Relaxed crystal structures

GeOS (Cmc21), relaxed in r2SCAN+rVV10:
{"group": "Cmc2_1", "cell": {"a": 3.424, "b": 13.5, "c": 4.906}, "sites": [["Ge", "4a", 0, 0.0744, 0.164], ["O", "4a", 0, 0.9558, 0.0134], ["S", "4a", 0, 0.6694, 0.0553]]}

GeOSe (Cmc21), relaxed in r2SCAN+rVV10:
{"group": "Cmc2_1", "cell": {"a": 3.613, "b": 14.124, "c": 4.902}, "sites": [["Ge", "4a", 0, 0.0715, 0.164], ["O", "4a", 0, 0.9577, 0.0141], ["Se", "4a", 0, 0.6693, 0.0477]]}

SiOTe (Cmc21), relaxed in r2SCAN+rVV10:
{"group": "Cmc2_1", "cell": {"a": 3.824, "b": 15.365, "c": 4.908}, "sites": [["Si", "4a", 0, 0.0608, 0.18], ["O", "4a", 0, 0.9726, -0.0054], ["Te", "4a", 0, 0.6604, 0.0763]]}

AuOCl (P21/c), relaxed in r2SCAN+rVV10:
{"group": "P2_1/c", "cell": {"a": 8.91, "b": 4.051, "c": 6.789, "beta": 111.13}, "sites": [["Au", "4e", 0.1154, 0.2418, 0.9489], ["O", "4e", 0.8948, 0.015, 0.8016], ["Cl", "4e", 0.3508, 0.4868, 0.1343]]}

SiOS (Cmc21), relaxed in r2SCAN+rVV10:
{"group": "Cmc2_1", "cell": {"a": 3.287, "b": 13.473, "c": 4.903}, "sites": [["Si", "4a", 0, 0.0689, 0.18], ["O", "4a", 0, 0.969, 0.994], ["S", "4a", 0, 0.6634, 0.095]]}

SiOSe (Cmc21), relaxed in r2SCAN+rVV10:
{"group": "Cmc2_1", "cell": {"a": 3.473, "b": 14.227, "c": 4.9}, "sites": [["Si", "4a", 0, 0.0654, 0.18], ["O", "4a", 0, 0.9705, 0.9945], ["Se", "4a", 0, 0.6625, 0.0873]]}

SiOS (Cmc21), relaxed in r2SCAN:
{"group": "Cmc2_1", "cell": {"a": 3.293, "b": 14.251, "c": 4.965}, "sites": [["Si", "4a", 0, 0.0656, 0.18], ["O", "4a", 0, 0.9737, 0.9863], ["S", "4a", 0, 0.6559, 0.1063]]}
